Relaxed structures from a DFT study of 1,3-dimethylimidazol-2-ylidene adsorbed on hydroxylated monoclinic HfO2(-111), with 2.3 terminal OH and 2.3 bridging OH per nm²

They can include metastable forms and reference structures, such as a clean host or a free molecule. Learned potentials proposed many of the starting structures, and made any amorphous part.

A slab (C5H20Hf36N2O78), relaxed in r2SCAN+rVV10 with the first 45 atoms held:
141
Lattice="11.8704 0 0 -4.9449 11.0328 0 0 0 32" pbc="T T F"
H 5.751 0.775 5.004
H 0.148 4.439 5
H 6.411 8.122 5.001
O 6.536 0.742 5.556
O 0.933 4.409 5.553
O 7.196 8.091 5.554
H 7.313 2.317 5.789
H 1.708 5.995 5.787
H -3.897 9.674 5.787
O 7.827 3.063 6.194
O 2.221 6.74 6.193
O -3.384 10.418 6.194
O 10.59 0.437 6.717
O 4.985 4.115 6.717
O -0.62 7.793 6.717
O 4.18 0.523 6.891
O -1.425 4.201 6.891
O 4.84 7.878 6.891
O 1.743 1.992 7.309
Hf 9.5 2.307 7.263
O 8.008 5.67 7.308
Hf 3.895 5.984 7.263
O 2.403 9.348 7.307
Hf -1.71 9.662 7.263
Hf 6.26 0.164 7.485
O 8.253 0.694 7.528
Hf 3.756 2.563 7.468
Hf 0.655 3.841 7.484
O 2.648 4.372 7.528
Hf -1.849 6.241 7.467
Hf 6.92 7.519 7.484
O -2.957 8.05 7.527
Hf 4.416 9.918 7.467
Hf 0.508 0.409 7.787
Hf 6.774 4.087 7.787
Hf 1.168 7.764 7.787
O 5.817 2.115 8.188
O 0.213 5.793 8.187
O 6.478 9.47 8.187
O -0.555 2.245 8.378
O 5.71 5.923 8.378
O 0.104 9.6 8.378
O 8.502 3.201 8.729
O 2.897 6.879 8.728
O -2.708 10.556 8.728
O 3.697 2.759 9.434
O -1.91 6.44 9.431
O 4.362 10.122 9.434
O 6.611 0.149 9.795
O 1.008 3.823 9.784
O 7.273 7.504 9.789
O 0.206 0.298 9.938
O 6.468 3.974 9.936
O 0.865 7.659 9.946
Hf 5.494 1.972 10.292
Hf -0.112 5.654 10.289
Hf 6.152 9.334 10.295
Hf -0.27 2.274 10.54
Hf 5.996 5.951 10.544
O 4.225 0.412 10.622
O -1.381 4.088 10.617
O 4.888 7.768 10.621
Hf 0.387 9.639 10.6
O 9.623 1.682 10.673
O 4.018 5.358 10.669
Hf 2.904 7.176 10.746
O -1.586 9.032 10.687
Hf 8.509 3.492 10.751
Hf -2.688 10.847 10.756
Hf 8.36 0.121 10.985
Hf 2.757 3.798 10.976
Hf -2.853 7.469 10.98
O 2.441 9.156 11.348
O 1.771 1.79 11.352
O 8.032 5.463 11.351
O 7.23 1.952 11.514
O 1.629 5.632 11.498
O -3.968 9.312 11.508
O 4.557 3.004 11.84
O -1.061 6.67 11.833
O 5.216 10.365 11.842
O -0.284 2.528 12.573
O 5.978 6.191 12.577
O 0.378 9.89 12.63
O 8.801 3.518 12.925
O 3.2 7.193 12.912
O -2.39 10.89 12.962
O 2.423 3.672 13.064
O -3.203 7.313 13.071
O 3.1 11.023 13.082
Hf 1.47 1.678 13.488
Hf 7.735 5.355 13.507
Hf 2.123 9.042 13.487
O -0.004 5.055 13.744
O 6.264 8.74 13.722
O 5.588 1.395 13.827
Hf 7.585 1.919 13.82
Hf 4.5 3.224 13.792
Hf 1.985 5.606 13.79
Hf -1.117 6.875 13.787
Hf -3.606 9.278 13.783
Hf 5.162 10.559 13.804
O 0.244 0.095 14.004
Hf -1.264 3.458 14.03
O 6.51 3.772 14.012
Hf 5.006 7.151 14.027
O 0.905 7.44 14.011
Hf -0.63 10.846 14.221
O -1.553 8.862 14.327
O 9.67 1.568 14.422
O 4.05 5.247 14.424
O 3.245 1.72 14.546
O -2.343 5.335 14.58
O 3.941 9.011 14.562
O 0.425 2.718 15.108
O 6.683 6.396 15.102
O 1.201 10.054 15.084
H 0.931 3.497 15.462
H 7.198 7.147 15.492
H 1.688 10.799 15.52
O 1.703 5.032 15.745
O -3.909 8.733 15.732
O 7.35 1.354 15.771
H 0.26 8.393 16.08
H 8.184 1.311 16.248
H 2.539 4.983 16.217
H -3.12 8.733 16.278
C -1.164 10.612 16.639
H 1.977 1.927 16.727
H -1.132 7.457 16.721
H 3.689 2.35 16.903
C -0.37 8.213 16.941
C 2.856 1.823 17.358
N -1.004 9.457 17.359
N 3.203 0.42 17.546
H 0.244 7.847 17.764
H 2.656 2.246 18.34
C -1.484 9.581 18.643
C -1.949 10.843 18.76
H -1.439 8.771 19.349
H 2.548 0.325 19.591

A slab (C5H20Hf36N2O78), relaxed in r2SCAN+rVV10 with the first 45 atoms held:
141
Lattice="11.8704 0 0 -4.9449 11.0328 0 0 0 32" pbc="T T F"
H 5.751 0.775 5.004
H 0.148 4.439 5
H 6.411 8.122 5.001
O 6.536 0.742 5.556
O 0.933 4.409 5.553
O 7.196 8.091 5.554
H 7.313 2.317 5.789
H 1.708 5.995 5.787
H -3.897 9.674 5.787
O 7.827 3.063 6.194
O 2.221 6.74 6.193
O -3.384 10.418 6.194
O 10.59 0.437 6.717
O 4.985 4.115 6.717
O -0.62 7.793 6.717
O 4.18 0.523 6.891
O -1.425 4.201 6.891
O 4.84 7.878 6.891
O 1.743 1.992 7.309
Hf 9.5 2.307 7.263
O 8.008 5.67 7.308
Hf 3.895 5.984 7.263
O 2.403 9.348 7.307
Hf -1.71 9.662 7.263
Hf 6.26 0.164 7.485
O 8.253 0.694 7.528
Hf 3.756 2.563 7.468
Hf 0.655 3.841 7.484
O 2.648 4.372 7.528
Hf -1.849 6.241 7.467
Hf 6.92 7.519 7.484
O -2.957 8.05 7.527
Hf 4.416 9.918 7.467
Hf 0.508 0.409 7.787
Hf 6.774 4.087 7.787
Hf 1.168 7.764 7.787
O 5.817 2.115 8.188
O 0.213 5.793 8.187
O 6.478 9.47 8.187
O -0.555 2.245 8.378
O 5.71 5.923 8.378
O 0.104 9.6 8.378
O 8.502 3.201 8.729
O 2.897 6.879 8.728
O -2.708 10.556 8.728
O 3.701 2.767 9.435
O -1.907 6.437 9.433
O 4.356 10.117 9.432
O 6.613 0.148 9.789
O 1.006 3.827 9.795
O 7.274 7.501 9.784
O 0.205 0.303 9.946
O 6.471 3.976 9.938
O 0.863 7.651 9.935
Hf 5.492 1.979 10.296
Hf -0.111 5.649 10.291
Hf 6.153 9.331 10.289
Hf 5.995 5.951 10.54
Hf 0.39 9.629 10.544
O 4.227 0.412 10.62
Hf -0.273 2.283 10.6
O -1.38 4.089 10.622
O 4.884 7.766 10.617
O 9.624 1.677 10.687
O 4.018 5.359 10.672
O -1.587 9.035 10.669
Hf -2.701 10.854 10.746
Hf 8.523 3.491 10.757
Hf 2.904 7.169 10.751
Hf 8.358 0.113 10.98
Hf 2.754 3.799 10.985
Hf -2.849 7.475 10.976
O 1.78 1.8 11.348
O 8.036 5.467 11.352
O 2.426 9.141 11.351
O 7.243 1.956 11.508
O 1.625 5.63 11.514
O -3.976 9.309 11.498
O 4.556 3.011 11.842
O -1.048 6.681 11.839
O 5.204 10.348 11.833
O -0.283 2.534 12.63
O 5.981 6.205 12.573
O 0.372 9.868 12.577
O 3.196 7.196 12.925
O -2.405 10.87 12.912
O 8.82 3.535 12.962
O 2.44 3.667 13.082
O -3.182 7.349 13.063
O 3.063 10.99 13.07
Hf 1.463 1.687 13.487
Hf 7.735 5.355 13.488
Hf 2.13 9.032 13.507
O 5.604 1.385 13.721
O 6.261 8.732 13.743
Hf 7.604 1.922 13.784
Hf 4.502 3.203 13.804
O -0.018 5.071 13.826
Hf 1.98 5.596 13.819
Hf -1.105 6.9 13.792
Hf -3.62 9.283 13.789
Hf 5.148 10.552 13.787
O 0.245 0.085 14.011
O 6.51 3.772 14.004
Hf 5.001 7.136 14.03
O 0.905 7.449 14.012
Hf -0.599 10.828 14.027
Hf -1.291 3.49 14.222
O 9.656 1.506 14.327
O 4.064 5.246 14.422
O -1.556 8.924 14.423
O -2.36 5.398 14.547
O 3.28 1.655 14.562
O 3.922 9.012 14.58
O 0.541 2.699 15.084
O 6.691 6.395 15.107
O 1.077 10.073 15.102
H 1.028 3.443 15.519
H 7.198 7.174 15.461
H 1.593 10.824 15.492
O 7.299 1.374 15.73
O -3.902 8.706 15.744
O 1.744 5.029 15.77
H -0.405 1.038 16.079
H 2.577 4.987 16.248
H -3.065 8.658 16.215
H 8.087 1.377 16.28
C 10.039 3.255 16.64
H 10.077 0.096 16.718
H 8.211 5.593 16.738
C 10.835 0.855 16.939
H -1.947 6.021 16.897
N 10.192 2.095 17.356
C 9.096 5.491 17.36
N 9.449 4.09 17.546
H 11.449 0.493 17.763
H 8.902 5.914 18.343
C 9.697 2.211 18.634
C 9.228 3.471 18.753
H 9.735 1.397 19.335
H 8.767 3.98 19.581

A slab (C5H20Hf36N2O78), relaxed in r2SCAN+rVV10 with the first 45 atoms held:
141
Lattice="11.8704 0 0 -4.9449 11.0328 0 0 0 32" pbc="T T F"
H 5.751 0.775 5.004
H 0.148 4.439 5
H 6.411 8.122 5.001
O 6.536 0.742 5.556
O 0.933 4.409 5.553
O 7.196 8.091 5.554
H 7.313 2.317 5.789
H 1.708 5.995 5.787
H -3.897 9.674 5.787
O 7.827 3.063 6.194
O 2.221 6.74 6.193
O -3.384 10.418 6.194
O 10.59 0.437 6.717
O 4.985 4.115 6.717
O -0.62 7.793 6.717
O 4.18 0.523 6.891
O -1.425 4.201 6.891
O 4.84 7.878 6.891
O 1.743 1.992 7.309
Hf 9.5 2.307 7.263
O 8.008 5.67 7.308
Hf 3.895 5.984 7.263
O 2.403 9.348 7.307
Hf -1.71 9.662 7.263
Hf 6.26 0.164 7.485
O 8.253 0.694 7.528
Hf 3.756 2.563 7.468
Hf 0.655 3.841 7.484
O 2.648 4.372 7.528
Hf -1.849 6.241 7.467
Hf 6.92 7.519 7.484
O -2.957 8.05 7.527
Hf 4.416 9.918 7.467
Hf 0.508 0.409 7.787
Hf 6.774 4.087 7.787
Hf 1.168 7.764 7.787
O 5.817 2.115 8.188
O 0.213 5.793 8.187
O 6.478 9.47 8.187
O -0.555 2.245 8.378
O 5.71 5.923 8.378
O 0.104 9.6 8.378
O 8.502 3.201 8.729
O 2.897 6.879 8.728
O -2.708 10.556 8.728
O 3.702 2.767 9.434
O -1.908 6.436 9.434
O 4.356 10.12 9.432
O 6.614 0.147 9.788
O 1.006 3.828 9.794
O 7.273 7.501 9.784
O 0.205 0.303 9.945
O 6.471 3.977 9.938
O 0.866 7.652 9.937
Hf 5.493 1.978 10.295
Hf -0.111 5.65 10.292
Hf 6.153 9.332 10.29
Hf 5.995 5.952 10.54
Hf 0.392 9.629 10.545
O 4.229 0.411 10.622
Hf -0.271 2.282 10.596
O -1.378 4.09 10.626
O 4.884 7.768 10.615
O 9.626 1.677 10.685
O 4.017 5.361 10.673
O -1.585 9.034 10.668
Hf -2.7 10.85 10.745
Hf 8.522 3.492 10.759
Hf 2.905 7.17 10.751
Hf 8.36 0.115 10.982
Hf 2.755 3.798 10.983
Hf -2.85 7.476 10.977
O 1.786 1.798 11.34
O 8.035 5.468 11.354
O 2.43 9.143 11.355
O 7.243 1.955 11.504
O 1.625 5.63 11.517
O -3.977 9.309 11.496
O 4.555 3.01 11.839
O -1.047 6.682 11.841
O 5.207 10.353 11.838
O -0.276 2.524 12.625
O 5.978 6.213 12.572
O 0.375 9.864 12.578
O 3.196 7.198 12.927
O -2.404 10.862 12.912
O 8.819 3.527 12.958
O 2.44 3.665 13.081
O -3.182 7.354 13.063
O 3.073 10.999 13.077
Hf 1.472 1.675 13.48
Hf 7.729 5.353 13.492
Hf 2.132 9.031 13.509
O 5.606 1.38 13.71
O 6.259 8.737 13.748
Hf 7.604 1.927 13.787
Hf 4.502 3.2 13.8
O -0.015 5.074 13.831
Hf 1.986 5.598 13.815
Hf -1.11 6.902 13.792
Hf -3.622 9.281 13.797
Hf 5.151 10.559 13.794
O 0.243 0.084 14.019
O 6.504 3.771 13.991
Hf 5.004 7.138 14.035
O 0.906 7.45 14.017
Hf -0.597 10.827 14.026
Hf -1.277 3.491 14.206
O 9.655 1.525 14.375
O 4.059 5.244 14.419
O -1.552 8.922 14.428
O -2.371 5.393 14.53
O 3.287 1.648 14.558
O 3.923 9.016 14.581
O 0.574 2.675 15.068
O 6.684 6.387 15.105
O 1.079 10.074 15.106
H 1.05 3.417 15.51
H 7.198 7.142 15.49
H 1.59 10.825 15.5
O 7.269 1.409 15.736
O 1.74 5.06 15.781
O -3.898 8.711 15.751
H 11.367 1.007 16.233
H 2.579 5.019 16.25
H -3.067 8.687 16.233
H 8.037 1.466 16.309
H -0.409 6.138 16.503
C -1.418 3.53 16.647
H -2.2 6.325 16.636
H 9.767 0.576 16.897
C 10.723 1.059 17.105
C -1.291 6 17.136
N 10.545 2.456 17.485
N -1.39 4.592 17.5
H 11.2 0.545 17.938
H -1.143 6.571 18.049
C -1.261 2.842 18.805
C -1.296 4.193 18.814
H 10.684 2.13 19.607
H -1.25 4.897 19.625

A slab (C5H20Hf36N2O78), relaxed in r2SCAN+rVV10 with the first 45 atoms held:
141
Lattice="11.8704 0 0 -4.9449 11.0328 0 0 0 32" pbc="T T F"
H 5.751 0.775 5.004
H 0.148 4.439 5
H 6.411 8.122 5.001
O 6.536 0.742 5.556
O 0.933 4.409 5.553
O 7.196 8.091 5.554
H 7.313 2.317 5.789
H 1.708 5.995 5.787
H -3.897 9.674 5.787
O 7.827 3.063 6.194
O 2.221 6.74 6.193
O -3.384 10.418 6.194
O 10.59 0.437 6.717
O 4.985 4.115 6.717
O -0.62 7.793 6.717
O 4.18 0.523 6.891
O -1.425 4.201 6.891
O 4.84 7.878 6.891
O 1.743 1.992 7.309
Hf 9.5 2.307 7.263
O 8.008 5.67 7.308
Hf 3.895 5.984 7.263
O 2.403 9.348 7.307
Hf -1.71 9.662 7.263
Hf 6.26 0.164 7.485
O 8.253 0.694 7.528
Hf 3.756 2.563 7.468
Hf 0.655 3.841 7.484
O 2.648 4.372 7.528
Hf -1.849 6.241 7.467
Hf 6.92 7.519 7.484
O -2.957 8.05 7.527
Hf 4.416 9.918 7.467
Hf 0.508 0.409 7.787
Hf 6.774 4.087 7.787
Hf 1.168 7.764 7.787
O 5.817 2.115 8.188
O 0.213 5.793 8.187
O 6.478 9.47 8.187
O -0.555 2.245 8.378
O 5.71 5.923 8.378
O 0.104 9.6 8.378
O 8.502 3.201 8.729
O 2.897 6.879 8.728
O -2.708 10.556 8.728
O 3.701 2.767 9.435
O -1.908 6.436 9.433
O 4.356 10.12 9.432
O 6.613 0.147 9.788
O 1.006 3.828 9.795
O 7.273 7.5 9.783
O 0.204 0.304 9.945
O 6.471 3.976 9.938
O 0.866 7.652 9.937
Hf 5.492 1.978 10.295
Hf -0.112 5.65 10.292
Hf 6.153 9.332 10.288
Hf 5.994 5.951 10.54
Hf 0.391 9.63 10.544
O 4.228 0.412 10.622
Hf -0.272 2.283 10.598
O -1.38 4.09 10.625
O 4.883 7.767 10.614
O 9.625 1.677 10.688
O 4.016 5.36 10.673
Hf 2.905 7.171 10.75
O -1.586 9.035 10.668
Hf -2.701 10.853 10.745
Hf 8.522 3.491 10.76
Hf 8.358 0.115 10.981
Hf 2.754 3.796 10.985
Hf -2.85 7.477 10.975
O 1.782 1.798 11.344
O 8.034 5.467 11.354
O 2.429 9.144 11.355
O 7.241 1.954 11.507
O 1.624 5.63 11.517
O -3.978 9.311 11.494
O 4.554 3.009 11.841
O -1.047 6.684 11.839
O 5.206 10.352 11.835
O -0.277 2.534 12.629
O 5.975 6.21 12.571
O 0.375 9.868 12.578
O 3.195 7.198 12.925
O -2.407 10.864 12.913
O 8.818 3.523 12.961
O 2.437 3.664 13.083
O -3.185 7.357 13.059
O 3.076 11.001 13.077
Hf 1.462 1.675 13.489
Hf 7.725 5.351 13.49
Hf 2.13 9.033 13.509
O 5.605 1.382 13.719
O 6.257 8.735 13.74
Hf 7.602 1.925 13.792
Hf 4.499 3.2 13.803
O -0.014 5.078 13.829
Hf 1.989 5.599 13.81
Hf -1.114 6.908 13.791
Hf -3.623 9.282 13.794
Hf 5.153 10.553 13.788
O 0.238 0.08 14.01
O 6.504 3.767 14.001
Hf 5.003 7.138 14.034
O 0.906 7.451 14.015
Hf -0.599 10.827 14.026
Hf -1.274 3.509 14.212
O 9.658 1.527 14.385
O 4.06 5.244 14.417
O -1.554 8.924 14.427
O -2.376 5.4 14.516
O 3.283 1.649 14.561
O 3.923 9.014 14.579
O 0.555 2.666 15.082
O 6.681 6.387 15.103
O 1.075 10.071 15.105
H 1.04 3.403 15.519
H 7.197 7.139 15.491
H 1.589 10.827 15.492
O 7.285 1.368 15.736
O -3.903 8.714 15.746
O 1.748 5.065 15.777
H 2.588 5.024 16.242
H -3.078 8.704 16.239
H 10.295 1.163 16.28
H 8.068 1.344 16.291
H -0.242 6.304 16.283
H -2.029 6.567 16.505
C -1.35 3.74 16.665
C -1.098 6.239 16.962
H -0.174 0.972 17.34
C 10.663 1.316 17.291
N -1.22 4.865 17.428
N 10.599 2.737 17.584
H -0.875 6.868 17.821
H 10.055 0.771 18.014
C -1.068 4.563 18.762
C -1.105 3.216 18.862
H -0.947 5.325 19.511
H -1.029 2.564 19.714

A slab (C5H20Hf36N2O78), relaxed in r2SCAN+rVV10 with the first 45 atoms held:
141
Lattice="11.8704 0 0 -4.9449 11.0328 0 0 0 32" pbc="T T F"
H 5.751 0.775 5.004
H 0.148 4.439 5
H 6.411 8.122 5.001
O 6.536 0.742 5.556
O 0.933 4.409 5.553
O 7.196 8.091 5.554
H 7.313 2.317 5.789
H 1.708 5.995 5.787
H -3.897 9.674 5.787
O 7.827 3.063 6.194
O 2.221 6.74 6.193
O -3.384 10.418 6.194
O 10.59 0.437 6.717
O 4.985 4.115 6.717
O -0.62 7.793 6.717
O 4.18 0.523 6.891
O -1.425 4.201 6.891
O 4.84 7.878 6.891
O 1.743 1.992 7.309
Hf 9.5 2.307 7.263
O 8.008 5.67 7.308
Hf 3.895 5.984 7.263
O 2.403 9.348 7.307
Hf -1.71 9.662 7.263
Hf 6.26 0.164 7.485
O 8.253 0.694 7.528
Hf 3.756 2.563 7.468
Hf 0.655 3.841 7.484
O 2.648 4.372 7.528
Hf -1.849 6.241 7.467
Hf 6.92 7.519 7.484
O -2.957 8.05 7.527
Hf 4.416 9.918 7.467
Hf 0.508 0.409 7.787
Hf 6.774 4.087 7.787
Hf 1.168 7.764 7.787
O 5.817 2.115 8.188
O 0.213 5.793 8.187
O 6.478 9.47 8.187
O -0.555 2.245 8.378
O 5.71 5.923 8.378
O 0.104 9.6 8.378
O 8.502 3.201 8.729
O 2.897 6.879 8.728
O -2.708 10.556 8.728
O 3.699 2.767 9.434
O -1.909 6.44 9.434
O 4.362 10.127 9.438
O 6.615 0.146 9.788
O 1.008 3.825 9.783
O 7.272 7.505 9.79
O 0.207 0.299 9.941
O 6.47 3.979 9.938
O 0.865 7.653 9.937
Hf 5.495 1.978 10.298
Hf -0.114 5.651 10.293
Hf 6.146 9.335 10.301
Hf -0.266 2.277 10.546
Hf 0.392 9.631 10.536
O 4.223 0.415 10.616
O -1.38 4.09 10.623
Hf 5.997 5.955 10.554
O 4.885 7.768 10.619
O 9.632 1.68 10.684
O 4.021 5.36 10.675
O -1.59 9.036 10.671
Hf -2.699 10.851 10.749
Hf 8.509 3.491 10.756
Hf 2.907 7.169 10.752
Hf 8.363 0.122 10.998
Hf 2.756 3.796 10.984
Hf -2.851 7.471 10.984
O 1.774 1.796 11.356
O 8.03 5.469 11.36
O 2.435 9.147 11.352
O 7.242 1.951 11.497
O 1.628 5.624 11.502
O -3.978 9.305 11.512
O 4.554 3.02 11.842
O -1.052 6.685 11.843
O 5.211 10.35 11.87
O -0.267 2.545 12.577
O 5.985 6.223 12.592
O 0.375 9.88 12.558
O 8.799 3.528 12.931
O 3.198 7.182 12.917
O -2.411 10.882 12.916
O 2.431 3.661 13.087
O -3.18 7.334 13.082
O 3.08 11.015 13.092
Hf 1.471 1.682 13.511
Hf 7.735 5.353 13.514
Hf 2.123 9.033 13.494
O 5.586 1.394 13.7
O -0.005 5.071 13.745
Hf 4.498 3.21 13.807
Hf 1.988 5.604 13.805
Hf -1.107 6.887 13.803
O 6.268 8.751 13.815
Hf -3.614 9.283 13.789
Hf 5.142 10.564 13.842
Hf 7.591 1.915 13.852
O 0.25 0.095 14.014
Hf -1.263 3.469 14.03
O 6.508 3.767 14.027
O 0.906 7.448 14.022
Hf -0.595 10.828 14.013
Hf 5.001 7.145 14.067
O 9.685 1.569 14.385
O 4.06 5.246 14.429
O -1.53 8.921 14.387
O 3.906 8.995 14.532
O 3.263 1.665 14.576
O -2.339 5.348 14.574
O 0.418 2.717 15.107
O 6.699 6.379 15.113
O 1.075 10.091 15.066
H 1.586 10.887 15.422
H 0.931 3.471 15.5
H 7.234 7.115 15.496
O 7.297 1.271 15.717
O 1.708 5.029 15.746
O -3.784 8.689 15.746
H -2.913 8.608 16.145
H 2.524 4.949 16.246
H 7.97 0.891 16.346
H 10.962 1.042 16.597
H -4.621 10.799 16.704
H 1.576 8.44 17.01
C 11.303 0.182 17.168
N 5.312 10.2 17.182
C 3.981 10.508 17.259
H 6.549 8.448 17.375
C 5.556 8.858 17.41
N 3.414 9.307 17.537
C 4.344 8.288 17.621
H 1.502 10.062 17.716
C 1.999 9.098 17.769
H 4.075 7.27 17.851
H 11.53 0.493 18.189
H 1.852 8.664 18.759
